Relaxed structures: amorphous Hf65Mg18Ta17 oxide

A learned potential made each cell by melting and quenching, and DFT then relaxed it at 0 K.

A cell of the glass, with its volume free (Hf22Mg6O65Ta6), relaxed in r2SCAN+rVV10:
99
Lattice="10.6283 0 0 0 10.6283 0 0 0 10.6283" pbc="T T T"
Ta 0.454 10.03 0.309
O 7.568 8.345 0.385
Ta 6.252 4.109 0.513
Hf 1.095 4.125 0.576
O 4.093 3.997 0.745
O 7.751 5.589 0.684
O 5.883 2.194 0.932
Hf 5.619 7.583 0.929
Mg 7.933 1.262 0.972
O 5.311 9.678 1.124
O 9.88 0.72 1.157
O 8.003 3.216 1.181
Ta 3.984 2.045 1.484
O 2.085 2.484 1.492
O 10.303 5.908 1.456
Hf 1.355 7.101 1.63
O 10.315 8.58 1.656
O 3.829 6.984 1.846
O 10.383 3.398 2.017
Ta 8.94 4.681 1.978
O 1.919 5.165 2.112
Mg 8.352 8.824 2.125
O 1.388 10.383 2.336
O 6.022 4.702 2.352
O 7.535 0.068 2.539
Hf 0.555 1.579 2.575
O 4.091 0.722 2.802
Hf 3.782 5.138 2.756
O 6.358 8.063 2.912
Hf 5.614 10.013 3.04
O 4.313 3.207 3.346
Mg 0.281 9.088 3.548
O 1.281 7.377 3.632
O 8.232 4.784 3.712
O 4.043 9.051 3.967
O 9.827 1.606 4.061
O 6.977 2.238 4.131
O 8.958 9.134 4.104
Mg 2.708 10.574 4.232
O 1.749 1.816 4.269
Ta 6.259 3.961 4.285
O 5.067 5.767 4.275
Hf 8.159 0.581 4.468
O 2.493 4.753 4.583
Ta 4.76 7.584 4.947
O 6.511 10.108 5.002
O 0.862 10.109 5.13
Hf 3.161 2.923 5.225
O 9.825 6.526 5.294
Hf 1.35 6.225 5.464
Hf 8.336 7.804 5.472
O 3.931 0.949 5.564
Mg 9.052 4.729 5.626
O 3.18 6.979 5.606
O 5.004 3.456 5.747
O 0.056 3.733 5.772
Hf 0.297 1.739 5.913
O 7.177 4.387 5.94
O 6.478 7.251 5.925
O 9.207 0.45 6.278
Hf 5.356 0.072 6.624
O 4.631 8.739 6.584
O 2.05 2.733 6.939
O 1.105 7.957 6.994
Hf 0.147 9.657 6.95
O 8.944 8.623 7.097
O 6.618 1.622 7.246
O 1.396 0.437 7.497
Hf 6.042 3.615 7.53
O 1.458 5.528 7.495
O 9.222 4.919 7.595
O 10.043 2.155 7.844
O 5.106 5.421 7.797
Hf 0.326 3.891 7.999
Hf 5.364 7.459 8.026
Mg 8.361 1.173 8.108
O 6.551 9.483 8.137
O 4.238 0.255 8.298
O 4.335 3.12 8.577
O 3.397 6.957 8.63
Hf 2.693 1.538 8.686
O 7.291 6.974 8.654
Hf 1.397 7.191 8.845
Hf 8.251 8.74 9.166
O 7.071 3.95 9.324
Hf 3.679 4.996 9.297
Hf 8.635 5.601 9.319
O 9.909 7.159 9.321
O 10.054 9.803 9.258
O 1.958 3.42 9.451
O 5.042 8.415 9.795
O 7.508 0.378 9.86
O 10.133 4.266 9.934
Hf 5.511 10.406 9.851
O 1.497 0.658 10.108
O 1.9 5.82 10.332
O 5.329 5.794 10.412
O 3.898 1.053 10.533
O 1.598 8.428 10.572

A cell of the glass, with its volume free (Hf22Mg6O65Ta6), relaxed in r2SCAN+rVV10:
99
Lattice="10.709 0 0 0 10.709 0 0 0 10.709" pbc="T T T"
O 5.371 0.552 0.004
O 2.599 0.545 0.075
O 3.981 9.076 0.115
O 2.501 3.482 0.334
O 9.516 5.057 0.444
Hf 4.352 4.672 0.493
O 6.608 8.25 0.544
O 7.934 2.64 0.62
O 9.361 7.887 0.797
O 1.493 6.071 0.897
Ta 1.595 1.87 1.008
O 8.194 10.441 0.972
O 4.404 6.779 1.058
Mg 10.263 9.838 1.234
O 6.305 4.972 1.345
Hf 2.544 7.904 1.292
Ta 8.163 4.312 1.454
Hf 4.205 0.033 1.621
O 0.498 0.643 2.089
Hf 6.32 6.929 2.054
O 0.663 8.407 2.155
O 3.194 1.653 2.263
O 8.13 6.142 2.433
O 0.82 3.114 2.462
O 3.624 4.491 2.493
O 2.842 9.55 2.527
Hf 1.545 5.033 2.567
Hf 7.624 10.34 2.829
O 5.686 0.013 2.87
Hf 9.512 7.584 3.041
O 8.78 3.596 3.054
O 9.593 9.702 3.178
O 2.499 6.916 3.252
O 10.629 5.873 3.379
O 7.364 8.372 3.39
Hf 10.196 1.865 3.587
Mg 3.521 2.862 3.736
Hf 1.089 9.668 3.748
O 8.309 1.226 3.791
O 5.613 6.679 3.944
Mg 3.95 5.776 4.102
Mg 9.271 4.832 4.601
O 2.199 4.881 4.6
Mg 7.048 2.386 4.696
O 5.17 2.913 4.699
O 10.676 8.136 4.743
O 0.722 0.679 4.796
O 10.326 3.155 5.025
O 8.497 6.661 5.025
Hf 1.557 6.925 5.206
O 2.297 8.996 5.239
Ta 6.756 7.524 5.322
O 2.621 2.461 5.574
O 7.79 3.923 5.721
O 5.568 8.939 5.916
O 6.506 1.017 6.026
Hf 1.143 3.897 6.046
O 0.07 5.672 6.031
O 3.5 6.784 6.002
O 3.729 0.279 6.319
O 8.048 8.737 6.415
Hf 4.687 2.096 6.473
O 6.168 6.278 6.629
Hf 1.729 0.904 6.723
Hf 3.683 8.876 6.725
Hf 9.598 7.28 6.794
O 0.871 7.808 7.159
O 5.314 3.971 7.333
Hf 6.735 10.247 7.339
Ta 7.262 4.526 7.364
O 2.501 4.573 7.372
O 0.07 0.053 7.522
O 0.705 2.632 7.589
O 8.578 5.812 7.718
Hf 4.184 5.676 7.75
O 2.46 10.01 8.128
O 5.537 1.311 8.251
O 3.006 2.009 8.302
O 3.788 7.577 8.396
O 5.008 9.609 8.351
O 7.735 3.149 8.541
Hf 0.69 9.182 8.686
O 6.954 8.423 8.811
O 7.943 0.238 8.878
Mg 9.942 1.202 8.913
O 9.695 7.882 8.884
Ta 1.82 3.685 9.102
Hf 3.928 0.412 9.213
O 0.553 5.034 9.16
O 5.567 6.092 9.408
O 3.298 5.014 9.492
Ta 5.289 7.967 9.71
Hf 6.708 1.928 9.893
O 10.215 10.198 10.033
O 0.553 2.268 10.129
Hf 8.323 9.116 10.126
O 1.375 8.116 10.269
O 5.303 3.191 10.381
Hf 10.622 6.551 10.362

A cell of the glass, with its volume free (Hf23Mg6O67Ta6), relaxed in r2SCAN+rVV10:
102
Lattice="10.7831 0 0 0 10.7831 0 0 0 10.7831" pbc="T T T"
O 8.065 1.492 0.088
O 9.023 7.493 0.051
O 3.969 7.686 0.086
O 10.73 2.367 0.277
Ta 1.688 1.53 0.546
Ta 10.46 8.562 0.516
O 7.028 4.2 0.581
O 9.624 4.904 0.643
O 3.979 4.668 0.675
Mg 7.15 8.212 0.764
Hf 2.765 6.498 1.042
O 1.115 7.602 1.225
Mg 9.55 0.932 1.251
O 1.335 4.811 1.397
O 0.688 0.247 1.614
O 5.63 2.409 1.624
Hf 5.276 0.309 1.774
O 6.932 10.023 1.819
O 2.816 2.229 1.95
O 3.833 9.789 1.965
O 9.83 8.942 2.331
Mg 7.012 3.521 2.528
Hf 3.985 4.027 2.561
Hf 10.416 4.726 2.567
O 3.898 6.209 2.711
O 7.141 7.573 2.677
O 9.098 0.505 3.113
O 8.731 3.833 3.192
O 0.153 2.851 3.302
O 5.712 4.602 3.383
Hf 8.105 9.39 3.389
Hf 0.314 10.294 3.524
O 10.531 6.273 3.743
Hf 5.76 6.583 3.722
O 5.064 0.223 3.9
O 2.204 0.373 3.869
O 2.407 4.303 3.886
O 1.518 8.718 3.894
Hf 3.437 9.594 3.892
O 7.021 2.1 4.044
Hf 1.837 2.276 4.179
Hf 9.119 2.192 4.449
O 4.679 8.092 4.536
O 4.02 2.568 4.556
O 9.855 9.246 4.886
O 0.07 0.958 5.023
O 7.226 9.013 5.085
Ta 5.566 1.681 5.156
Hf 0.355 7.469 5.205
O 6.903 6.22 5.417
O 2.327 6.953 5.544
Hf 2.461 4.903 5.828
O 8.419 0.857 5.882
O 4.405 5.727 5.901
O 1.491 2.978 5.988
O 9.002 3.462 6.14
O 3.211 9.521 6.141
O 0.589 5.492 6.308
Ta 3.868 7.78 6.387
O 6.153 3.153 6.465
O 9.483 6.992 6.48
Hf 7.628 7.849 6.552
Hf 10.029 10.623 6.64
O 5.521 0.527 6.676
Hf 6.052 5.085 6.925
O 0.621 8.827 6.974
Hf 9.684 4.986 7.21
Mg 7.844 2.192 7.286
O 5.697 7.861 7.255
O 0.975 0.498 7.573
O 2.862 4.143 7.661
O 3.364 1.462 7.82
O 8.724 9.187 7.832
Hf 1.625 2.412 7.89
O 7.721 5.86 7.899
O 3.134 7.742 8.135
O 9.309 0.971 8.282
Mg 10.297 7.791 8.265
Hf 2.06 9.659 8.328
Ta 4.89 0.748 8.541
O 10.727 3.519 8.498
O 5.028 5.704 8.598
O 6.814 1.215 8.725
O 4.187 9.815 8.808
O 7.906 3.568 9.111
O 10.081 5.9 9.063
O 5.049 2.94 9.257
Hf 5.134 7.807 9.335
Hf 8.093 10.477 9.374
Hf 3.709 4.489 9.469
Mg 9.44 2.401 9.577
O 0.657 8.777 9.584
O 6.622 9.204 9.814
O 2.112 3.037 9.941
O 2.128 5.772 9.903
O 2.136 0.317 10.024
Hf 8.08 5.516 10.096
Hf 0.548 4.619 10.275
O 6.561 6.73 10.413
Ta 6.5 2.571 10.495
O 5.233 0.807 10.571
O 9.48 10.197 10.76

A cell of the glass, with its volume free (Hf23Mg7O68Ta6), relaxed in r2SCAN+rVV10:
104
Lattice="10.8919 0 0 0 10.8919 0 0 0 10.8919" pbc="T T T"
O 1.356 4.959 0.004
Hf 10.011 5.092 0.044
Hf 6.474 8.447 0.045
Mg 4.16 0.029 0.169
O 2.067 7.561 0.387
O 1.595 10.282 0.64
O 7.881 9.835 0.735
O 6.242 3.956 0.997
Hf 0.311 8.416 0.953
O 10.487 3.344 1.137
O 4.185 6.125 1.15
O 4.8 9.256 1.229
Ta 1.59 3.524 1.292
O 6.834 7.336 1.644
O 10.056 0.121 1.739
Mg 3.469 7.866 1.66
O 4.726 1.024 1.848
O 9.069 5.474 1.783
Mg 6.6 2.01 2.032
O 3.35 3.769 2.047
O 9.539 8.148 2.202
Hf 5.105 4.873 2.42
Hf 1.075 0.08 2.492
O 1.656 1.966 2.505
Hf 8.566 9.921 2.736
O 6.842 0.004 2.897
O 0.882 4.613 2.924
O 1.098 8.975 2.918
Hf 9.775 4.009 3.04
Hf 4.987 10.103 3.04
O 8.454 2.44 3.053
Hf 8.137 6.883 3.052
Hf 3.715 2.05 3.321
O 3.073 10.795 3.333
O 5.471 3.104 3.382
O 3.704 8.336 3.458
O 6.209 6.05 3.861
O 3.626 5.566 3.993
O 7.999 8.572 4.243
O 9.564 0.003 4.326
O 8.804 5.375 4.408
Hf 1.944 4.736 4.713
Hf 2.286 9.25 4.729
O 1.159 0.205 4.835
O 10.295 3.156 4.791
O 5.564 9.062 4.779
O 2.422 2.803 4.903
Hf 4.668 7.149 4.869
O 4.445 1.226 5.048
Ta 8.818 1.887 4.954
O 7.253 0.7 5.398
Mg 6.853 4.933 5.415
O 0.384 5.91 5.45
O 7.651 3.16 5.693
O 2.864 7.561 5.737
O 0.605 8.695 5.817
O 5.25 3.958 5.99
Hf 7.11 9.633 5.982
Ta 10.488 10.335 6.043
Hf 2.542 1.221 6.275
Hf 5.896 2.068 6.269
O 3.205 10.19 6.371
Ta 9.667 5.358 6.45
O 9.684 1.232 6.56
O 2.34 5.012 6.662
O 5.114 6.355 6.662
O 9.008 9.38 6.738
O 7.85 5.949 6.869
Hf 1.409 7.102 7.122
O 0.842 0.106 7.372
O 5.844 0.191 7.36
O 4.096 2.323 7.431
Hf 4.142 4.723 7.447
O 6.114 8.597 7.351
O 10.057 3.923 7.462
O 10.333 6.626 7.719
O 1.762 2.302 7.932
Mg 4.454 9.728 7.921
Mg 10.682 2.153 7.974
O 6.82 2.409 8.217
Hf 6.481 6.824 8.254
O 2.922 6.659 8.415
O 1.022 8.599 8.513
O 5.823 4.927 8.795
O 8.195 10.732 9.011
Ta 6.558 0.683 9.11
Mg 9.741 8.017 9.059
Ta 3.199 2.266 9.249
O 3.062 0.154 9.26
O 3.443 4.184 9.414
Hf 1.095 10.406 9.361
O 7.782 7.709 9.508
O 10.656 1.109 9.646
O 5.12 7.311 9.81
O 5.533 10.09 9.809
O 8.51 4.468 9.889
O 4.983 1.846 9.991
Hf 6.765 3.609 9.986
Hf 3.159 6.141 10.285
O 10.318 9.513 10.339
Hf 9.16 0.352 10.737
O 10.368 6.976 10.679
O 7.514 1.674 10.772
O 2.132 2.262 10.829

A cell of the glass, with its volume free (Hf23Mg6O67Ta6), relaxed in r2SCAN+rVV10:
102
Lattice="10.9161 0 0 0 10.9161 0 0 0 10.9161" pbc="T T T"
O 7.476 4.74 0.282
Ta 6.032 3.486 0.441
Hf 9.044 1.573 0.63
Hf 0.411 4.131 0.564
O 2.017 5.542 0.566
O 4.035 3.378 0.749
O 4.398 5.925 0.733
O 2.821 8.365 0.73
O 6.464 7.263 0.766
O 5.23 9.595 0.793
O 9.207 10.65 1.243
Ta 1.36 7.3 1.271
Mg 3.366 1.641 1.445
O 7.442 2.342 1.531
O 10.597 2.364 1.709
O 10.716 5.869 1.728
O 5.14 1.077 2.069
Hf 3.494 4.908 2.159
O 1.807 3.737 2.326
O 0.573 8.747 2.404
O 5.695 4.037 2.467
O 8.855 7.552 2.699
Hf 9.5 9.448 2.683
Hf 5.338 10.078 2.684
O 2.058 1.014 2.76
O 2.478 6.731 2.851
O 7.201 9.498 3.133
Hf 6.463 2.086 3.435
Hf 0.705 2.462 3.421
Ta 9.665 5.938 3.393
O 3.64 9.244 3.485
Hf 1.739 10.123 3.621
O 10.077 4.087 3.707
O 10.731 10.804 3.707
O 8.168 1.14 4.108
O 3.987 5.239 4.084
O 5.515 7.255 4.145
O 5.572 0.408 4.439
Hf 6.062 5.062 4.421
O 7.932 6.028 4.448
Hf 3.477 7.321 4.532
Hf 7.374 8.04 4.527
O 7.275 3.507 4.618
O 4.725 2.807 4.697
O 10.714 6.65 4.687
O 9.222 9.107 4.908
O 10.566 1.895 5.202
Mg 9.066 3.277 5.219
O 1.636 3.43 5.195
O 1.671 8.738 5.212
Hf 9.378 0.211 5.332
O 2.462 0.419 5.306
Mg 0.539 5.176 5.831
O 2.403 6.011 5.765
Ta 4.588 1.218 5.892
Hf 3.549 4.232 5.988
Mg 10.706 8.186 6.125
O 5.335 5.065 6.232
O 6.805 8.57 6.306
Hf 1.265 1.779 6.521
O 10.029 4.158 6.633
O 0.192 10.7 6.649
O 3.792 7.99 6.671
O 3.306 2.383 6.838
Hf 2.519 9.795 6.82
O 4.468 10.4 6.761
O 5.991 1.689 7.017
O 8.559 0.552 7.165
O 0.378 6.582 7.355
Hf 2.402 6.788 7.699
Hf 5.541 8.893 7.798
O 2.862 4.737 7.948
O 2.264 0.521 8.012
O 9.724 8.744 7.997
O 0.212 2.142 8.199
O 1.619 8.663 8.177
O 7.947 3.051 8.415
Hf 10.031 10.624 8.442
Ta 7.184 1.35 8.521
Hf 9.687 4.002 8.556
O 6.343 10.475 8.747
O 8.639 5.792 8.751
Hf 10.233 7.099 9.14
O 6.075 7.397 9.143
O 4.07 9.247 9.309
O 3.356 6.72 9.458
O 8.693 0.697 9.689
Hf 1.619 1.385 9.652
O 0.045 5.23 9.734
O 5.371 4.34 9.752
Hf 3.425 4.752 9.966
Mg 2.079 9.328 10.01
O 0.443 10.74 9.981
O 6.144 1.818 10.181
Mg 4.945 10.884 10.238
O 1.873 3.263 10.335
Ta 7.397 6.489 10.288
O 9.932 3.025 10.402
O 8.85 7.588 10.562
O 0.578 7.868 10.553
O 3.104 0.615 10.715
Hf 4.682 7.815 10.806

A cell of the glass, with its volume free (Hf22Mg6O65Ta6), relaxed in r2SCAN+rVV10:
99
Lattice="10.4765 0 0 0 10.4765 0 0 0 10.4765" pbc="T T T"
O 6.633 3.143 0.159
O 1.394 4.284 0.188
O 1.977 9.726 0.248
O 3.955 1.418 0.329
Ta 2.384 2.632 0.489
O 10.096 6.023 0.579
O 8.63 0.951 0.659
O 9.273 3.425 0.689
Hf 4.057 9.825 0.656
Mg 4.185 6.526 0.826
O 7.09 8.726 0.761
Hf 7.421 4.688 1.348
Ta 7.231 0 1.536
O 10.076 8.457 1.523
Hf 1.342 6.025 1.574
O 5.779 5.707 1.811
O 4.609 8.165 1.812
O 8.105 6.722 1.876
O 3.141 5.169 1.963
O 0.31 0.886 2.111
Ta 1.126 9.598 2.052
Ta 9.376 2.223 2.209
O 5.499 0.106 2.283
O 2.039 7.752 2.302
O 2.59 2.471 2.436
Hf 6.406 7.633 2.592
O 2.976 10.059 2.657
O 5.528 3.108 2.798
Mg 4.315 1.49 2.93
O 7.848 1.337 2.993
O 8.28 3.867 3
O 7.922 9.247 3.005
O 0.028 5.857 3.236
Hf 4.437 4.643 3.351
Hf 9.461 7.637 3.444
O 0.091 3.113 3.461
Hf 3.36 8.108 3.836
O 0.506 9.016 3.81
O 4.845 6.608 3.897
Mg 6.921 2.847 4.247
O 8.041 6.145 4.279
Hf 1.857 2.506 4.547
Ta 9.572 4.677 4.64
O 6.267 8.36 4.582
O 3.057 4.201 4.793
O 2.304 6.771 4.755
O 4.111 1.808 4.869
Hf 7.533 10.027 5.044
O 1.718 0.639 5.139
O 5.733 4.445 5.167
O 8.943 8.437 5.242
O 9.205 0.692 5.271
Hf 6.361 6.434 5.445
Mg 0.222 9.939 5.511
O 6.765 1.367 5.633
O 8.419 3.479 5.578
O 3.42 9.026 5.607
O 0.62 3.781 5.678
O 10.2 6.072 5.862
Hf 1.782 5.551 6.164
Hf 3.447 0.498 6.364
Hf 4.465 3.344 6.465
O 2.521 2.407 6.681
Hf 8.452 1.828 6.818
O 7.68 6.158 6.916
O 5.254 6.976 7.059
O 7.867 9.668 7.071
O 5.185 9.827 7.118
O 3.499 4.838 7.208
O 0.291 8.917 7.179
Hf 9.058 7.871 7.259
Hf 3.762 8.291 7.616
O 10.247 1.068 7.671
Mg 0.854 2.717 7.675
O 2.333 6.909 7.682
O 4.557 1.698 7.819
O 2.566 10.021 7.958
O 5.857 3.842 8.117
O 1.092 4.619 8.164
O 9.184 3.294 8.326
O 7.16 1.384 8.456
Hf 6.418 5.862 8.508
Hf 6.487 9.733 8.582
O 9.747 6.648 8.71
O 7.345 7.839 8.837
Hf 0.685 10.145 8.769
Hf 2.804 5.354 9.092
Ta 5.371 2.303 9.437
Hf 9.991 4.808 9.428
O 4.61 8.851 9.447
O 4.725 6.043 9.522
O 9.552 9.197 9.48
O 1.307 1.71 9.777
Mg 8.334 2.282 9.772
O 3.726 3.545 9.826
O 7.815 5.486 9.976
O 6.009 0.403 10.303
O 2.365 6.749 10.433
Hf 8.844 7.571 10.452
